Relaxed structures from a DFT study of a vacancy of Ge in Ge (Fd-3m)

They can include metastable forms and reference structures, such as a clean host or a free molecule. Learned potentials proposed many of the starting structures, and made any amorphous part.

A periodic cell (Ge215, charge -2, net moment 2 μB), relaxed in HSE06:
215
Lattice="-16.9712 0.0001 0 -0.0001 16.9732 0 0 0 -16.9735" pbc="T T T"
Ge -16.268 0.707 -16.262
Ge -10.606 0.708 -16.264
Ge -4.945 0.708 -16.262
Ge -13.438 3.54 -16.263
Ge -7.774 3.541 -16.263
Ge -16.273 6.376 -16.254
Ge -10.606 6.37 -16.262
Ge -4.944 6.371 -16.253
Ge -16.269 12.018 -16.253
Ge -10.607 12.019 -16.262
Ge -4.94 12.013 -16.254
Ge -13.439 14.849 -16.263
Ge -7.775 14.849 -16.263
Ge -2.124 3.555 -16.249
Ge -13.453 9.197 -16.249
Ge -7.76 9.192 -16.248
Ge -2.121 9.194 -16.239
Ge -2.118 14.834 -16.249
Ge -12.022 2.124 -14.848
Ge -6.357 2.127 -14.846
Ge -0.708 2.128 -14.846
Ge -14.854 4.956 -14.847
Ge -9.187 4.958 -14.846
Ge -3.521 4.987 -14.817
Ge -12.027 7.782 -14.846
Ge -6.328 7.794 -14.817
Ge -0.707 7.78 -14.814
Ge -14.885 10.595 -14.817
Ge -9.186 10.607 -14.846
Ge -3.535 10.609 -14.814
Ge -12.026 13.431 -14.846
Ge -6.359 13.433 -14.847
Ge -0.721 13.403 -14.817
Ge -14.856 16.262 -14.846
Ge -9.191 16.265 -14.848
Ge -3.534 16.261 -14.846
Ge -13.439 0.707 -13.433
Ge -7.774 0.708 -13.433
Ge -2.121 0.708 -13.431
Ge -16.273 3.549 -13.428
Ge -10.606 3.541 -13.433
Ge -4.944 3.551 -13.432
Ge -13.448 6.376 -13.428
Ge -7.764 6.371 -13.432
Ge -2.165 6.445 -13.358
Ge -16.343 9.239 -13.359
Ge -10.607 9.194 -13.431
Ge -4.87 9.151 -13.358
Ge -2.077 11.944 -13.359
Ge -13.449 12.018 -13.432
Ge -7.765 12.013 -13.428
Ge -16.269 14.838 -13.432
Ge -10.607 14.848 -13.433
Ge -4.94 14.839 -13.428
Ge -14.855 2.128 -12.021
Ge -9.185 2.13 -12.02
Ge -3.529 2.133 -12.017
Ge -12.027 4.958 -12.022
Ge -6.328 4.987 -12.009
Ge -0.707 4.989 -12.023
Ge -14.888 7.78 -12.023
Ge -9.182 7.786 -12.017
Ge -12.031 10.603 -12.017
Ge -6.325 10.609 -12.023
Ge -14.885 13.402 -12.009
Ge -9.187 13.432 -12.021
Ge -3.535 13.399 -12.023
Ge -12.028 16.259 -12.02
Ge -6.358 16.261 -12.022
Ge -0.713 16.256 -12.017
Ge -3.279 8.036 -11.767
Ge -0.963 10.354 -11.768
Ge -4.87 6.445 -10.652
Ge -16.343 11.944 -10.653
Ge -16.27 0.708 -10.609
Ge -10.606 0.708 -10.609
Ge -4.943 0.708 -10.609
Ge -13.453 3.555 -10.606
Ge -7.76 3.555 -10.612
Ge -2.121 3.565 -10.609
Ge -16.344 6.446 -10.565
Ge -10.607 6.372 -10.609
Ge -13.463 9.195 -10.609
Ge -7.75 9.194 -10.609
Ge -4.869 11.943 -10.565
Ge -10.607 12.017 -10.609
Ge -13.453 14.834 -10.612
Ge -7.76 14.834 -10.606
Ge -2.121 14.824 -10.609
Ge -0.964 8.036 -9.45
Ge -3.279 10.352 -9.45
Ge -12.028 2.13 -9.198
Ge -6.357 2.128 -9.196
Ge -0.713 2.133 -9.2
Ge -14.885 4.987 -9.208
Ge -9.186 4.957 -9.196
Ge -3.535 4.989 -9.194
Ge -12.031 7.786 -9.201
Ge -6.326 7.78 -9.194
Ge -14.888 10.609 -9.194
Ge -9.182 10.603 -9.2
Ge -12.027 13.432 -9.196
Ge -6.328 13.402 -9.208
Ge -0.707 13.399 -9.194
Ge -14.856 16.261 -9.196
Ge -9.185 16.259 -9.198
Ge -3.529 16.256 -9.201
Ge -2.077 6.445 -7.859
Ge -16.344 9.151 -7.859
Ge -4.87 9.238 -7.859
Ge -2.165 11.944 -7.859
Ge -13.439 0.708 -7.784
Ge -7.774 0.707 -7.784
Ge -2.121 0.708 -7.786
Ge -10.607 3.541 -7.784
Ge -4.94 3.549 -7.79
Ge -16.269 3.551 -7.786
Ge -13.449 6.371 -7.786
Ge -7.765 6.376 -7.79
Ge -10.607 9.195 -7.786
Ge -13.448 12.013 -7.79
Ge -7.764 12.018 -7.786
Ge -16.274 14.839 -7.79
Ge -10.606 14.848 -7.784
Ge -4.944 14.838 -7.786
Ge -14.856 2.127 -6.372
Ge -9.191 2.124 -6.369
Ge -3.533 2.128 -6.372
Ge -12.026 4.958 -6.372
Ge -6.359 4.956 -6.37
Ge -0.721 4.986 -6.401
Ge -14.885 7.794 -6.401
Ge -9.186 7.782 -6.372
Ge -3.535 7.78 -6.403
Ge -12.027 10.607 -6.372
Ge -6.328 10.595 -6.401
Ge -0.707 10.609 -6.403
Ge -14.854 13.433 -6.37
Ge -9.187 13.431 -6.372
Ge -3.521 13.402 -6.401
Ge -12.022 16.265 -6.369
Ge -6.357 16.262 -6.372
Ge -0.708 16.261 -6.372
Ge -16.268 0.708 -4.955
Ge -10.606 0.708 -4.954
Ge -4.945 0.707 -4.955
Ge -13.439 3.541 -4.955
Ge -7.775 3.54 -4.954
Ge -2.118 3.555 -4.969
Ge -16.269 6.371 -4.965
Ge -10.607 6.37 -4.955
Ge -4.94 6.375 -4.963
Ge -13.453 9.192 -4.969
Ge -7.76 9.197 -4.969
Ge -2.121 9.194 -4.979
Ge -16.273 12.014 -4.963
Ge -10.606 12.019 -4.955
Ge -4.944 12.018 -4.965
Ge -13.438 14.849 -4.954
Ge -7.774 14.849 -4.955
Ge -2.124 14.834 -4.969
Ge -12.023 2.124 -3.538
Ge -6.36 2.124 -3.538
Ge -0.71 2.13 -3.544
Ge -14.856 4.958 -3.541
Ge -9.191 4.955 -3.538
Ge -3.533 4.957 -3.542
Ge -12.028 7.784 -3.544
Ge -6.358 7.782 -3.542
Ge -0.713 7.786 -3.547
Ge -14.856 10.607 -3.542
Ge -9.185 10.605 -3.544
Ge -3.529 10.603 -3.547
Ge -12.022 13.434 -3.538
Ge -6.357 13.432 -3.541
Ge -0.708 13.432 -3.542
Ge -14.853 16.265 -3.538
Ge -9.19 16.265 -3.538
Ge -3.532 16.259 -3.544
Ge -13.438 0.708 -2.122
Ge -7.775 0.708 -2.122
Ge -2.121 0.708 -2.122
Ge -16.268 3.541 -2.123
Ge -10.606 3.54 -2.122
Ge -4.945 3.541 -2.121
Ge -13.439 6.37 -2.123
Ge -7.774 6.37 -2.121
Ge -2.121 6.372 -2.122
Ge -16.27 9.195 -2.122
Ge -10.606 9.195 -2.122
Ge -4.943 9.194 -2.122
Ge -13.439 12.019 -2.121
Ge -7.774 12.019 -2.123
Ge -2.121 12.017 -2.122
Ge -16.268 14.848 -2.121
Ge -10.607 14.849 -2.122
Ge -4.945 14.848 -2.123
Ge -14.853 2.124 -0.706
Ge -9.19 2.124 -0.706
Ge -3.531 2.13 -0.7
Ge -12.022 4.955 -0.706
Ge -6.357 4.958 -0.703
Ge -0.708 4.957 -0.702
Ge -14.856 7.782 -0.702
Ge -9.185 7.784 -0.7
Ge -3.529 7.786 -0.697
Ge -12.028 10.605 -0.7
Ge -6.358 10.607 -0.702
Ge -0.713 10.603 -0.697
Ge -14.856 13.432 -0.703
Ge -9.191 13.434 -0.706
Ge -3.534 13.432 -0.702
Ge -12.023 16.265 -0.706
Ge -6.36 16.265 -0.706
Ge -0.71 16.259 -0.7

A periodic cell (Ge215, charge -1, net moment 1 μB), relaxed in HSE06:
215
Lattice="-16.9712 0.0001 0 -0.0001 16.9732 0 0 0 -16.9735" pbc="T T T"
Ge -16.262 0.701 -16.279
Ge -10.604 0.707 -16.263
Ge -4.946 0.712 -16.265
Ge -13.433 3.54 -16.269
Ge -7.774 3.544 -16.261
Ge -2.115 3.552 -16.25
Ge -16.268 6.377 -16.252
Ge -10.604 6.373 -16.261
Ge -16.269 12.02 -16.253
Ge -10.602 12.015 -16.262
Ge -13.434 14.845 -16.268
Ge -7.774 14.847 -16.261
Ge -2.119 14.842 -16.257
Ge -4.935 6.377 -16.242
Ge -13.458 9.201 -16.244
Ge -7.729 9.189 -16.216
Ge -2.116 9.193 -16.236
Ge -4.937 12.004 -16.239
Ge -12.015 2.129 -14.851
Ge -0.705 2.111 -14.86
Ge -14.849 4.951 -14.852
Ge -14.845 16.268 -14.857
Ge -3.535 16.265 -14.852
Ge -6.362 2.125 -14.848
Ge -9.181 4.965 -14.845
Ge -3.526 4.971 -14.819
Ge -12.027 7.784 -14.847
Ge -6.272 7.797 -14.759
Ge -0.699 7.784 -14.811
Ge -14.894 10.598 -14.808
Ge -9.179 10.604 -14.84
Ge -3.507 10.612 -14.797
Ge -12.022 13.428 -14.848
Ge -6.357 13.432 -14.844
Ge -0.708 13.427 -14.829
Ge -9.191 16.263 -14.847
Ge -16.251 3.511 -13.451
Ge -13.423 0.701 -13.439
Ge -7.778 0.712 -13.433
Ge -2.12 0.705 -13.437
Ge -4.943 3.539 -13.43
Ge -10.603 3.55 -13.433
Ge -13.45 6.377 -13.433
Ge -7.755 6.377 -13.421
Ge -2.119 6.394 -13.374
Ge -10.606 9.194 -13.431
Ge -13.449 12.02 -13.433
Ge -7.751 12.004 -13.424
Ge -2.073 11.994 -13.37
Ge -10.599 14.838 -13.433
Ge -16.261 14.857 -13.44
Ge -4.947 14.854 -13.434
Ge -4.784 9.172 -13.271
Ge -16.364 9.251 -13.338
Ge -14.841 2.111 -12.025
Ge -9.186 2.135 -12.019
Ge -3.531 2.12 -12.018
Ge -0.685 4.924 -12.045
Ge -12.028 4.964 -12.023
Ge -6.332 4.971 -12.013
Ge -14.891 7.784 -12.031
Ge -9.181 7.789 -12.014
Ge -12.033 10.603 -12.019
Ge -6.31 10.612 -11.993
Ge -14.873 13.427 -12.022
Ge -9.179 13.421 -12.018
Ge -3.54 13.428 -12.027
Ge -12.016 16.256 -12.022
Ge -6.365 16.265 -12.021
Ge -0.71 16.262 -12.02
Ge -0.969 10.44 -11.764
Ge -3.21 7.875 -11.698
Ge -16.333 11.993 -10.657
Ge -16.264 0.705 -10.61
Ge -10.607 0.713 -10.608
Ge -4.95 0.705 -10.606
Ge -2.122 3.543 -10.608
Ge -13.452 3.552 -10.614
Ge -7.763 3.552 -10.602
Ge -16.329 6.394 -10.611
Ge -10.607 6.375 -10.608
Ge -4.886 6.394 -10.605
Ge -13.466 9.193 -10.614
Ge -7.749 9.193 -10.602
Ge -10.607 12.012 -10.608
Ge -4.882 11.993 -10.559
Ge -13.446 14.842 -10.611
Ge -7.769 14.841 -10.605
Ge -2.122 14.842 -10.608
Ge -1.034 7.875 -9.518
Ge -3.276 10.441 -9.451
Ge -12.029 2.135 -9.197
Ge -6.373 2.111 -9.191
Ge -0.712 2.12 -9.198
Ge -3.558 4.924 -9.171
Ge -14.883 4.971 -9.203
Ge -9.187 4.964 -9.194
Ge -12.034 7.789 -9.203
Ge -6.324 7.784 -9.185
Ge -14.905 10.612 -9.223
Ge -9.182 10.602 -9.197
Ge -12.036 13.421 -9.199
Ge -6.342 13.427 -9.194
Ge -0.704 13.428 -9.19
Ge -14.85 16.265 -9.195
Ge -9.199 16.256 -9.195
Ge -3.534 16.262 -9.196
Ge -16.431 9.172 -7.945
Ge -4.851 9.251 -7.878
Ge -13.436 0.712 -7.783
Ge -7.792 0.701 -7.777
Ge -2.124 0.705 -7.779
Ge -16.272 3.54 -7.786
Ge -10.612 3.55 -7.783
Ge -4.964 3.511 -7.765
Ge -13.46 6.377 -7.795
Ge -7.765 6.377 -7.783
Ge -2.125 6.394 -7.842
Ge -10.609 9.194 -7.785
Ge -13.464 12.004 -7.793
Ge -7.766 12.02 -7.783
Ge -2.171 11.994 -7.847
Ge -10.616 14.838 -7.783
Ge -16.268 14.854 -7.783
Ge -4.954 14.857 -7.776
Ge -14.943 7.797 -6.457
Ge -14.853 2.125 -6.368
Ge -9.2 2.128 -6.366
Ge -3.539 2.111 -6.356
Ge -12.034 4.965 -6.371
Ge -6.365 4.951 -6.364
Ge -0.717 4.971 -6.397
Ge -9.188 7.784 -6.369
Ge -3.545 7.784 -6.405
Ge -12.035 10.604 -6.377
Ge -6.321 10.598 -6.408
Ge -0.737 10.612 -6.419
Ge -14.858 13.432 -6.373
Ge -9.193 13.428 -6.368
Ge -3.536 13.427 -6.387
Ge -12.024 16.263 -6.369
Ge -6.37 16.268 -6.359
Ge -0.709 16.265 -6.364
Ge -16.269 0.712 -4.951
Ge -10.61 0.707 -4.953
Ge -13.44 3.544 -4.955
Ge -2.128 3.552 -4.966
Ge -16.28 6.377 -4.974
Ge -10.611 6.373 -4.955
Ge -4.947 6.377 -4.964
Ge -13.486 9.189 -5
Ge -7.757 9.201 -4.973
Ge -2.128 9.193 -4.98
Ge -16.277 12.005 -4.977
Ge -10.613 12.015 -4.954
Ge -4.946 12.02 -4.963
Ge -13.441 14.847 -4.955
Ge -2.124 14.842 -4.96
Ge -4.952 0.701 -4.937
Ge -7.782 3.54 -4.947
Ge -7.781 14.845 -4.949
Ge -12.043 7.787 -3.557
Ge -12.025 2.124 -3.539
Ge -6.364 2.128 -3.529
Ge -0.711 2.135 -3.543
Ge -14.857 4.965 -3.548
Ge -9.196 4.957 -3.533
Ge -3.536 4.963 -3.542
Ge -6.361 7.784 -3.541
Ge -0.717 7.789 -3.548
Ge -14.862 10.604 -3.549
Ge -9.185 10.605 -3.544
Ge -3.533 10.602 -3.546
Ge -12.024 13.434 -3.538
Ge -6.361 13.428 -3.536
Ge -0.713 13.421 -3.549
Ge -14.855 16.263 -3.539
Ge -9.193 16.266 -3.536
Ge -3.535 16.256 -3.53
Ge -13.439 0.707 -2.124
Ge -7.776 0.707 -2.118
Ge -2.122 0.713 -2.121
Ge -16.269 3.55 -2.126
Ge -10.607 3.538 -2.121
Ge -4.946 3.55 -2.117
Ge -13.44 6.373 -2.125
Ge -7.775 6.373 -2.118
Ge -2.122 6.375 -2.121
Ge -16.271 9.194 -2.123
Ge -10.607 9.194 -2.121
Ge -4.944 9.194 -2.12
Ge -13.44 12.015 -2.127
Ge -7.775 12.015 -2.116
Ge -2.122 12.012 -2.121
Ge -16.268 14.838 -2.13
Ge -10.607 14.85 -2.121
Ge -4.947 14.838 -2.112
Ge -14.851 2.129 -0.714
Ge -9.19 2.124 -0.704
Ge -3.533 2.135 -0.7
Ge -12.019 4.957 -0.71
Ge -6.358 4.965 -0.695
Ge -0.707 4.964 -0.701
Ge -14.854 7.784 -0.702
Ge -9.172 7.787 -0.686
Ge -3.527 7.789 -0.695
Ge -12.03 10.605 -0.699
Ge -6.353 10.604 -0.693
Ge -0.711 10.603 -0.696
Ge -14.854 13.428 -0.707
Ge -9.191 13.434 -0.705
Ge -3.531 13.421 -0.693
Ge -12.022 16.266 -0.707
Ge -6.36 16.263 -0.704
Ge -0.708 16.256 -0.713

A periodic cell (Ge215), relaxed in HSE06:
215
Lattice="-16.9712 0.0001 0 -0.0001 16.9732 0 0 0 -16.9735" pbc="T T T"
Ge -16.264 0.7 -16.277
Ge -10.607 0.708 -16.264
Ge -4.95 0.715 -16.277
Ge -13.435 3.54 -16.267
Ge -7.778 3.545 -16.266
Ge -2.116 3.548 -16.255
Ge -10.609 6.375 -16.263
Ge -10.605 12.014 -16.263
Ge -13.436 14.843 -16.266
Ge -7.779 14.848 -16.267
Ge -2.126 14.84 -16.255
Ge -16.269 6.381 -16.245
Ge -4.938 6.373 -16.248
Ge -13.479 9.2 -16.223
Ge -7.735 9.188 -16.223
Ge -2.121 9.194 -16.239
Ge -16.276 12.015 -16.248
Ge -4.945 12.008 -16.244
Ge -6.369 2.12 -14.856
Ge -0.706 2.113 -14.861
Ge -14.845 16.268 -14.856
Ge -3.537 16.276 -14.861
Ge -12.018 2.128 -14.85
Ge -14.852 4.952 -14.849
Ge -9.187 4.964 -14.848
Ge -3.537 4.958 -14.828
Ge -12.032 7.786 -14.844
Ge -6.284 7.789 -14.772
Ge -0.72 7.781 -14.805
Ge -14.93 10.6 -14.772
Ge -9.182 10.603 -14.844
Ge -3.522 10.607 -14.805
Ge -12.027 13.425 -14.848
Ge -6.362 13.436 -14.849
Ge -0.705 13.43 -14.828
Ge -9.196 16.26 -14.85
Ge -16.251 3.511 -13.45
Ge -4.963 14.878 -13.45
Ge -13.425 0.7 -13.438
Ge -7.789 0.715 -13.438
Ge -2.121 0.708 -13.44
Ge -4.949 3.529 -13.436
Ge -10.61 3.553 -13.433
Ge -13.457 6.381 -13.432
Ge -7.76 6.373 -13.425
Ge -2.129 6.374 -13.38
Ge -10.607 9.194 -13.432
Ge -13.454 12.015 -13.425
Ge -7.757 12.008 -13.432
Ge -2.114 12.015 -13.38
Ge -10.604 14.835 -13.433
Ge -16.265 14.86 -13.436
Ge -16.415 9.226 -13.287
Ge -4.8 9.162 -13.287
Ge -14.841 2.113 -12.024
Ge -9.194 2.136 -12.022
Ge -3.533 2.118 -12.02
Ge -0.688 4.92 -12.042
Ge -12.032 4.968 -12.02
Ge -6.34 4.958 -12.025
Ge -14.896 7.781 -12.01
Ge -9.183 7.788 -12.017
Ge -12.031 10.601 -12.017
Ge -6.318 10.607 -12.01
Ge -14.874 13.43 -12.025
Ge -9.182 13.42 -12.02
Ge -3.554 13.468 -12.042
Ge -12.02 16.253 -12.022
Ge -6.373 16.276 -12.024
Ge -0.71 16.27 -12.02
Ge -3.24 7.856 -11.727
Ge -1.003 10.533 -11.727
Ge -16.262 0.708 -10.608
Ge -10.607 0.708 -10.608
Ge -4.952 0.708 -10.608
Ge -13.447 3.548 -10.613
Ge -7.767 3.548 -10.603
Ge -2.121 3.536 -10.608
Ge -16.321 6.374 -10.601
Ge -10.607 6.377 -10.608
Ge -4.893 6.374 -10.616
Ge -13.463 9.194 -10.608
Ge -7.751 9.194 -10.608
Ge -16.321 12.015 -10.616
Ge -10.607 12.012 -10.608
Ge -4.893 12.015 -10.601
Ge -13.447 14.84 -10.603
Ge -7.767 14.84 -10.613
Ge -2.121 14.852 -10.608
Ge -1.003 7.856 -9.49
Ge -3.24 10.533 -9.49
Ge -12.019 2.136 -9.195
Ge -6.373 2.113 -9.192
Ge -0.71 2.118 -9.196
Ge -3.554 4.92 -9.175
Ge -14.874 4.958 -9.192
Ge -9.182 4.968 -9.197
Ge -12.031 7.788 -9.2
Ge -6.318 7.781 -9.207
Ge -14.896 10.607 -9.207
Ge -9.183 10.601 -9.2
Ge -12.032 13.42 -9.197
Ge -6.34 13.43 -9.192
Ge -0.688 13.468 -9.175
Ge -14.841 16.276 -9.193
Ge -9.195 16.253 -9.195
Ge -3.533 16.27 -9.196
Ge -16.414 9.162 -7.93
Ge -4.799 9.226 -7.93
Ge -13.425 0.715 -7.779
Ge -7.789 0.7 -7.779
Ge -2.121 0.708 -7.777
Ge -16.265 3.529 -7.781
Ge -4.963 3.511 -7.767
Ge -10.603 3.553 -7.783
Ge -13.454 6.373 -7.792
Ge -7.757 6.381 -7.785
Ge -2.114 6.374 -7.837
Ge -10.607 9.194 -7.785
Ge -13.457 12.008 -7.785
Ge -7.76 12.015 -7.792
Ge -2.129 12.015 -7.837
Ge -10.611 14.835 -7.783
Ge -16.251 14.878 -7.767
Ge -4.949 14.86 -7.781
Ge -14.845 2.12 -6.361
Ge -9.196 2.128 -6.367
Ge -3.537 2.113 -6.356
Ge -12.027 4.964 -6.369
Ge -6.362 4.952 -6.367
Ge -0.705 4.958 -6.389
Ge -14.93 7.789 -6.445
Ge -9.182 7.786 -6.373
Ge -3.522 7.781 -6.412
Ge -12.032 10.603 -6.373
Ge -6.284 10.6 -6.445
Ge -0.72 10.607 -6.412
Ge -14.852 13.436 -6.368
Ge -9.187 13.425 -6.369
Ge -3.537 13.43 -6.389
Ge -12.018 16.26 -6.367
Ge -6.369 16.268 -6.36
Ge -0.706 16.276 -6.356
Ge -10.607 0.708 -4.953
Ge -13.436 3.545 -4.951
Ge -2.126 3.548 -4.962
Ge -16.276 6.373 -4.969
Ge -10.605 6.375 -4.954
Ge -4.945 6.381 -4.972
Ge -13.479 9.189 -4.994
Ge -7.735 9.2 -4.994
Ge -2.121 9.194 -4.978
Ge -16.269 12.008 -4.972
Ge -10.609 12.014 -4.954
Ge -4.938 12.015 -4.969
Ge -7.778 14.843 -4.951
Ge -2.116 14.84 -4.962
Ge -16.264 0.715 -4.94
Ge -4.95 0.7 -4.94
Ge -7.779 3.54 -4.95
Ge -13.435 14.848 -4.95
Ge -12.039 7.785 -3.554
Ge -9.175 10.603 -3.554
Ge -12.022 2.123 -3.537
Ge -6.362 2.128 -3.532
Ge -0.708 2.136 -3.534
Ge -14.853 4.964 -3.542
Ge -9.194 4.956 -3.535
Ge -3.533 4.968 -3.547
Ge -6.356 7.786 -3.546
Ge -0.713 7.788 -3.546
Ge -14.858 10.603 -3.546
Ge -3.53 10.601 -3.546
Ge -12.02 13.433 -3.535
Ge -6.361 13.425 -3.542
Ge -0.71 13.42 -3.547
Ge -14.852 16.26 -3.532
Ge -9.192 16.266 -3.537
Ge -3.535 16.253 -3.534
Ge -13.438 0.708 -2.122
Ge -7.776 0.708 -2.122
Ge -2.121 0.708 -2.122
Ge -10.607 3.538 -2.122
Ge -16.268 3.553 -2.118
Ge -4.946 3.553 -2.125
Ge -13.439 6.375 -2.12
Ge -7.775 6.375 -2.124
Ge -2.121 6.376 -2.122
Ge -16.27 9.194 -2.122
Ge -10.607 9.194 -2.122
Ge -4.944 9.194 -2.122
Ge -13.439 12.014 -2.124
Ge -7.775 12.014 -2.12
Ge -2.121 12.012 -2.122
Ge -16.268 14.835 -2.125
Ge -4.946 14.835 -2.118
Ge -10.607 14.851 -2.122
Ge -14.852 2.128 -0.711
Ge -9.191 2.123 -0.706
Ge -3.535 2.136 -0.709
Ge -12.02 4.956 -0.708
Ge -6.361 4.964 -0.701
Ge -0.71 4.968 -0.696
Ge -14.858 7.786 -0.697
Ge -9.175 7.785 -0.689
Ge -3.53 7.788 -0.697
Ge -12.039 10.603 -0.689
Ge -6.356 10.603 -0.697
Ge -0.713 10.601 -0.697
Ge -14.853 13.425 -0.701
Ge -9.194 13.433 -0.708
Ge -3.533 13.42 -0.696
Ge -12.023 16.266 -0.706
Ge -6.362 16.26 -0.711
Ge -0.708 16.253 -0.709
